Relaxed surfaces of Bi4Ti3O12 (Aea2)

Miller indices refer to the conventional cell with roughly a = 5.4 Å, b = 32.8 Å, c = 5.4 Å. A slab's termination, or an adsorbate's site, needn't be the most stable one. Unless it was free, the lattice is the bulk crystal's, which may come from another functional.

A (010) slab (8 Bi, 24 O and 6 Ti atoms), relaxed in r2SCAN with the first 14 atoms held:
38
Lattice="5.4247 0 0 0 5.4781 0 0 0 29.5816" pbc="T T F"
O 4.307 0.766 11.727
O 3.83 3.505 11.727
Ti 5.414 2.469 11.868
Ti 2.723 5.208 11.868
O 0.313 2.419 13.599
O 2.399 5.158 13.599
Bi 0.125 0.125 14.634
Bi 2.588 2.864 14.634
O 1.416 1.344 15.909
O 4.129 1.344 15.904
O 1.296 4.083 15.909
O 4.008 4.083 15.904
Bi 2.837 0.125 17.179
Bi 5.3 2.864 17.179
O 4.159 0.895 7.449
O 3.978 3.634 7.449
Ti 5.316 2.486 7.821
Ti 2.821 5.225 7.821
O 1.41 1.003 8.011
O 1.302 3.742 8.011
O 5.052 2.281 9.624
O 3.085 5.02 9.624
Bi 2.621 2.69 9.772
Bi 0.091 5.429 9.772
O 1.483 1.125 11.234
O 1.229 3.864 11.234
O 3.016 2.426 18.223
O 5.121 5.165 18.223
O 1.723 0.611 20.035
Ti 2.732 2.492 19.96
O 0.989 3.35 20.035
Ti 5.405 5.231 19.96
O 4.299 1.214 20.509
O 3.838 3.953 20.509
Bi 2.596 0.045 21.939
Bi 0.117 2.784 21.939
O 2.216 2.189 22.125
O 0.497 4.928 22.125

A (100) slab (16 Bi, 48 O and 12 Ti atoms), relaxed in r2SCAN with the first 30 atoms held:
76
Lattice="5.4781 0 0 2.7391 16.5048 0 0 0 25.6" pbc="T T F"
O 2.218 1.927 11.064
O 5.158 10.559 11.131
Bi 2.864 9.525 11.319
Ti 2.498 0 11.444
Bi 5.483 2.185 11.447
Ti 2.469 4.214 11.433
Bi 2.744 14.32 11.441
Ti 5.208 12.291 11.454
Bi 5.604 6.979 11.569
O 2.419 5.945 11.757
O 4.957 14.577 11.824
O 3.505 12.431 12.562
O 3.844 3.631 12.677
O 4.083 8.255 12.74
O 0.929 0.304 12.775
O 3.668 0.304 12.825
O 1.105 3.631 12.923
O 6.822 8.255 12.86
O 6.244 12.431 13.038
O 5.158 5.945 13.843
O 7.696 14.577 13.776
Bi 2.864 6.979 14.031
Ti 2.469 12.291 14.146
Ti 5.237 0 14.156
Bi 2.744 2.185 14.153
Ti 5.208 4.214 14.167
Bi 5.483 14.32 14.159
Bi 5.604 9.525 14.281
O 4.957 1.927 14.536
O 2.419 10.559 14.469
O 6.959 16.339 7.385
O 2.198 8.043 7.483
O 1.485 0.47 7.712
O 1.275 3.825 7.823
O 7.288 13.574 7.79
Bi 5.613 14.993 8.195
Bi 6.16 9.137 8.348
O 4.998 5.978 8.476
Ti 5.424 0.343 8.646
Bi 2.519 2.279 8.583
O 2.14 10.595 8.832
Ti 5.356 4.289 8.895
Bi 2.884 6.707 8.954
Ti 2.328 12.398 9.016
O 5.156 2.12 9.059
O 3.508 4.068 9.848
O 3.85 12.931 9.917
O 6.327 16.134 9.938
O 4.015 8.147 10.06
O 6.814 8.187 10.141
O 3.547 16.194 10.184
O 6.617 12.854 10.305
O 0.737 4.209 10.501
O 3.476 4.209 15.099
O 3.878 12.854 15.295
O 6.286 16.194 15.416
O 6.754 8.147 15.54
O 4.075 8.187 15.459
O 6.589 12.931 15.683
O 3.588 16.134 15.662
O 0.769 4.068 15.752
O 2.417 2.12 16.541
Bi 5.623 6.707 16.646
Ti 5.067 12.398 16.584
Ti 2.617 4.289 16.705
O 4.879 10.595 16.768
Ti 2.685 0.343 16.954
Bi 5.258 2.279 17.017
O 2.259 5.978 17.124
Bi 3.421 9.137 17.252
Bi 2.874 14.993 17.405
O 4.014 3.825 17.777
O 4.549 13.574 17.81
O 4.224 0.47 17.888
O 4.937 8.043 18.117
O 4.22 16.339 18.215

A (131) slab (24 Bi, 72 O and 18 Ti atoms), relaxed in r2SCAN with the first 42 atoms held:
114
Lattice="7.7095 0 0 1.8707 17.4883 0 0 0 25.4704" pbc="T T F"
O 1.577 14.731 10.789
O 3.677 16.517 10.845
Bi 3.819 3.335 10.992
Bi 7.677 3.336 10.988
O 3.822 9.718 11.115
O 1.788 4.792 11.206
O 7.592 9.694 11.197
O 5.148 5.203 11.37
O 6.996 16.338 11.355
Bi 2.048 10.901 11.594
O 7.395 0.459 11.673
Bi 5.727 10.843 11.761
Ti 1.737 0.693 11.923
Ti 5.592 0.693 11.923
O 3.541 1.033 11.874
O 5.661 2.667 12.119
O 7.057 13.728 12.314
O 3.697 14.152 12.443
O 1.271 2.488 12.629
Bi 7.849 7.862 12.571
Bi 3.818 7.803 12.738
O 7.43 4.678 12.869
O 1.914 9.085 12.936
O 5.684 9.052 13.015
O 3.561 4.097 13.19
Bi 1.876 15.425 13.181
Bi 5.727 15.424 13.185
Ti 1.709 4.675 13.303
Ti 5.578 4.679 13.289
O 3.81 11.388 13.333
O 3.467 17.298 13.525
O 1.902 6.396 13.626
O 5.451 0.384 13.727
O 7.224 11.241 13.753
O 1.629 13.203 13.814
O 5.316 6.249 14.046
Ti 7.487 12.94 14.141
Ti 3.617 12.935 14.155
O 5.47 13.457 14.427
O 7.569 15.243 14.483
Bi 3.86 2.062 14.626
Bi 7.711 2.06 14.629
Bi 7.475 4.79 7.21
O 6.671 2.789 7.423
Bi 3.422 5.109 7.362
O 3.695 1.349 7.51
O 7.75 10.982 7.499
O 1.713 3.59 7.624
O 3.824 11.057 7.638
O 0.966 0.43 7.673
O 5.576 5.954 7.727
O 1.513 6.268 7.813
Ti 1.963 1.775 8.132
Bi 6.183 12.17 8.138
Ti 5.208 2.101 8.229
Bi 2.107 12.197 8.215
O 3.145 14.917 8.749
O 4.462 3.684 8.755
Bi 3.894 9.325 8.936
O 7.513 15.366 8.909
Bi 7.674 9.158 9.07
O 3.516 6.002 9.333
O 1.88 10.296 9.348
O 5.779 10.424 9.311
Bi 1.916 16.589 9.299
O 7.423 5.238 9.422
Bi 5.776 16.517 9.525
Ti 5.522 6.033 9.64
Ti 1.613 6.045 9.708
O 7.639 12.596 9.724
O 5.424 1.194 9.769
O 1.734 1.847 9.957
O 5.822 7.691 10.017
O 3.248 12.492 10.092
O 5.447 14.419 10.194
O 1.402 7.616 10.388
Ti 7.525 14.245 10.536
Ti 3.584 14.262 10.474
O 7.662 8.297 14.733
O 5.723 3.592 14.845
O 3.904 8.336 14.873
O 1.316 3.992 14.997
O 3.147 15.087 14.972
Bi 5.994 9.535 15.281
O 5.457 16.528 15.334
O 9.324 17.254 15.589
O 1.868 1.391 15.703
Ti 3.494 16.884 15.663
Ti 7.5 16.958 15.673
Bi 2.001 9.607 15.798
O 3.208 12.491 15.982
O 7.713 12.928 16.038
O 5.216 1.268 16.177
Bi 4.223 6.582 16.166
Bi 7.873 6.578 16.226
O 3.622 3.344 16.552
Ti 5.671 3.359 16.731
O 1.867 7.686 16.704
O 5.922 7.732 16.667
O 7.496 2.82 16.807
Ti 1.717 3.484 16.774
O 7.819 10.143 16.834
Bi 5.483 14.863 16.777
O 5.762 5.001 17.227
O 7.303 15.94 17.196
Bi 1.818 14.191 17.309
O 3.782 16.17 17.306
Ti 7.433 11.805 17.451
O 1.494 4.949 17.572
O 3.095 10.231 17.569
Ti 3.833 11.857 17.614
O 5.639 11.803 17.711
O 8.475 12.745 18.54
O 3.395 13.386 18.493

A (171) slab (32 Bi, 96 O and 24 Ti atoms), relaxed in r2SCAN with the first 62 atoms held:
152
Lattice="7.7095 0 0 1.7951 21.3171 0 0 0 26.4061" pbc="T T F"
O 7.395 1.192 11.182
Ti 1.686 7.047 11.158
Ti 5.526 7.038 11.17
Ti 1.737 1.327 11.497
Ti 5.592 1.327 11.497
Bi 3.819 4.128 11.524
Bi 7.677 4.13 11.521
O 3.541 1.663 11.567
Bi 3.956 10.283 11.569
O 1.553 17.319 11.576
Bi 7.635 10.171 11.706
Bi 5.865 13.474 11.688
Bi 1.801 19.624 11.739
Bi 5.652 19.622 11.742
Bi 1.834 13.362 11.825
Ti 3.542 16.951 11.805
Ti 7.411 16.96 11.793
O 5.719 8.546 12.06
O 1.788 5.424 12.223
O 5.394 17.348 12.239
O 5.731 11.309 12.329
O 5.661 3.115 12.356
O 1.423 8.264 12.405
O 1.791 11.251 12.392
O 5.148 5.755 12.517
O 3.391 21.266 12.702
O 1.271 2.773 12.774
O 7.494 19.008 12.9
O 5.451 0.42 13.087
O 3.164 15.885 13.33
O 3.104 18.666 13.319
O 7.627 13.338 13.488
O 7.514 16.239 13.595
O 7.43 4.749 13.747
O 3.822 10.085 13.819
O 3.332 13.056 13.833
O 3.561 4.094 13.85
O 7.592 10.035 13.888
Ti 5.578 4.607 14.142
Ti 1.709 4.598 14.154
O 5.373 20.07 14.167
Bi 3.86 1.691 14.505
Bi 7.711 1.688 14.508
Ti 3.57 20.205 14.482
Ti 7.425 20.205 14.482
Bi 7.849 7.844 14.553
O 5.445 14.88 14.56
O 9.228 20.54 14.552
Bi 3.818 7.731 14.691
Bi 2.048 11.035 14.672
Bi 1.835 17.182 14.727
Bi 5.693 17.185 14.724
Bi 5.727 10.922 14.81
Ti 3.594 14.52 14.778
Ti 7.434 14.511 14.789
O 1.902 6.106 15.045
O 5.681 2.985 15.207
O 1.577 14.909 15.223
O 1.844 0.675 15.34
O 1.914 8.869 15.314
O 5.316 5.825 15.389
O 5.684 8.811 15.377
O 1.391 2.189 7.481
O 3.341 20.511 7.5
O 7.458 9.388 7.657
O 7.47 20.658 7.664
O 3.595 9.119 7.765
O 3.75 14.728 7.811
O 3.687 3.948 7.893
O 7.59 14.754 7.85
O 7.498 17.566 7.902
O 3.525 17.555 8
O 7.248 4.278 8.125
Ti 5.612 9.428 8.276
Ti 1.645 9.465 8.261
Ti 1.809 3.571 8.392
Bi 3.861 0.268 8.496
Bi 0.148 0.411 8.457
Bi 7.535 6.43 8.507
Bi 3.615 6.74 8.539
Ti 5.42 3.862 8.58
Bi 3.771 12.802 8.692
Bi 7.659 12.811 8.655
Bi 2.275 15.904 8.73
Bi 6.124 15.97 8.702
Ti 7.483 19.103 8.74
Ti 3.556 19.116 8.764
O 5.436 19.515 8.812
O 1.754 5.58 8.904
O 5.62 7.898 9.261
O 1.751 10.798 9.265
O 9.313 19.528 9.272
O 1.517 8.043 9.405
O 1.856 13.606 9.417
O 5.693 13.572 9.419
O 5.558 10.627 9.462
O 5.234 5.403 9.61
O 5.416 2.594 9.723
O 1.85 0.255 9.918
O 1.664 3.091 10.118
O 6.857 21.248 10.31
O 3.618 15.726 10.51
O 7.019 18.35 10.477
O 7.452 6.577 10.707
O 3.558 7.085 10.685
O 7.138 15.537 10.717
O 3.637 18.659 10.701
O 3.749 12.438 10.919
O 7.635 12.486 10.852
O 1.346 3.369 15.445
O 7.333 18.783 15.702
O 5.084 0.3 15.837
O 3.695 16.648 15.826
O 7.215 13.135 16.089
O 3.373 19.36 16.131
O 3.872 10.841 16.307
O 6.951 15.97 16.331
O 3.76 13.86 16.543
O 3.639 2.434 16.685
O 7.486 1.743 16.765
O 3.761 7.657 16.835
O 7.714 7.862 16.758
O 6.99 10.583 17.108
O 1.553 17.405 17.101
Ti 1.794 2.24 17.169
Ti 5.673 2.192 17.161
Bi 4.423 5.35 17.526
Bi 7.985 5.272 17.47
Ti 3.58 12.257 17.464
Bi 5.848 8.738 17.57
Ti 7.621 12.268 17.614
Ti 3.64 17.733 17.613
O 5.495 17.843 17.566
Ti 7.4 17.877 17.554
Bi 2.193 20.549 17.633
Bi 1.898 8.457 17.657
Bi 5.931 20.774 17.722
O 1.705 12.057 17.802
Bi 1.614 15.347 17.843
O 5.917 3.829 17.905
O 1.949 0.691 18.15
Bi 5.883 15.134 18.123
O 1.441 3.624 18.234
O 5.987 6.488 18.245
O 7.612 19.477 18.346
O 1.728 6.512 18.396
O 5.278 1.035 18.48
O 3.401 16.238 18.646
O 4.78 12.269 18.652
O 7.31 13.662 18.743
O 3.23 19.119 18.733
O 7.534 16.435 18.82

A (111) slab (24 Bi, 72 O and 18 Ti atoms), relaxed in r2SCAN with the first 40 atoms held:
114
Lattice="7.7095 0 0 -1.9463 16.617 0 0 0 25.9761" pbc="T T F"
O 5.316 6.129 10.969
O 0.005 8.425 11.179
O 3.776 8.42 11.264
Bi 5.94 9.685 11.386
O 3.24 12.601 11.47
O -0.12 13.042 11.503
Bi 1.91 9.664 11.562
O 5.451 0.336 11.941
Bi 1.91 14.446 11.948
Bi 5.769 14.446 11.944
O -0.35 16.349 11.871
O 5.681 3.638 12.345
O 1.331 4.075 12.415
Bi 0.002 2.17 12.455
Bi 3.86 2.17 12.451
Bi 4.032 6.932 13.005
O -0.007 10.54 12.976
O 5.521 12.416 13.048
O 5.806 8.206 13.093
Bi 0.001 6.912 13.181
O 1.867 8.192 13.178
O 3.752 14.553 13.255
O 3.407 10.489 13.418
Ti -0.2 12.229 13.44
Ti 3.67 12.231 13.425
O 1.653 12.798 13.591
O 1.844 1.765 13.702
O 1.632 16.129 13.749
O 7.433 0.117 13.82
O -0.638 14.49 13.791
Ti -0.171 16.413 13.942
Ti 3.683 16.413 13.942
O 3.613 3.891 13.993
O 5.164 1.702 14.238
O -0.256 3.395 14.434
Ti 1.761 3.985 14.403
Ti 5.601 3.983 14.418
O 5.794 5.734 14.356
O 1.499 5.682 14.798
O 3.898 7.978 15.007
O 4.025 8.893 7.313
O -0.012 8.885 7.492
Bi 2.4 10.071 7.75
Bi 5.953 10.113 7.802
O -0.744 12.976 7.783
O 3.772 13.622 7.832
Bi 2.03 14.961 8.021
O 5.264 0.05 8.119
Bi 5.718 14.785 8.124
O 1.426 0.871 8.213
Bi 0.158 2.576 8.528
O 1.905 3.919 8.643
Bi 3.821 2.717 8.65
O 5.063 4.559 8.736
Bi 0.099 7.52 9.132
O 3.866 10.986 9.153
O 1.666 12.655 9.192
O 1.985 8.684 9.306
Bi 3.929 7.169 9.44
O 5.79 8.562 9.389
O 0.038 15.014 9.418
Ti -0.176 12.687 9.486
O -0.623 10.908 9.631
Ti 3.585 12.74 9.578
O 5.439 13.392 9.838
O 5.858 2.178 9.855
O 5.397 16.289 9.917
Ti 1.754 0.227 9.985
Ti 5.603 0.283 9.989
O 2.951 14.901 9.992
O 3.503 0.808 10.055
O -0.202 4.485 10.173
O 1.056 2.12 10.451
Ti 1.722 4.424 10.539
Ti 5.671 4.414 10.458
O 3.569 3.652 10.642
O 2.137 6.147 10.572
O 0.006 7.95 15.121
Bi 2.127 9.249 15.239
O -0.565 12.217 15.346
O 3.836 12.606 15.364
Bi 5.841 9.192 15.495
Bi 5.884 14.077 15.813
O 3.566 15.953 15.82
Bi 1.83 13.945 15.923
O -0.287 16.42 15.873
O 1.92 3.228 16.201
Bi 3.958 1.647 16.336
O 5.208 3.599 16.267
Bi -0.112 1.744 16.481
Bi 0.418 6.475 16.745
Bi 4.029 6.487 16.743
O 3.86 10.201 16.735
O 2.105 7.717 16.937
O 5.7 7.702 16.998
O 1.704 12.025 17.04
O -0.327 10.072 17.096
Ti -0.224 11.766 17.122
Ti 3.805 11.904 17.072
O -0.086 14.131 17.212
O 5.6 12.284 17.492
O 5.706 1.278 17.646
O 3.349 14.019 17.621
Ti 3.72 15.834 17.64
Ti -0.134 16.122 17.668
O 5.533 15.767 17.843
O 1.678 16.174 17.888
O -0.236 3.39 17.964
Ti 1.875 3.483 18.031
O 1.43 1.297 18.06
Ti 5.532 3.651 18.111
O 1.919 5.206 18.133
O 3.675 2.987 18.339
O 5.333 5.282 18.475
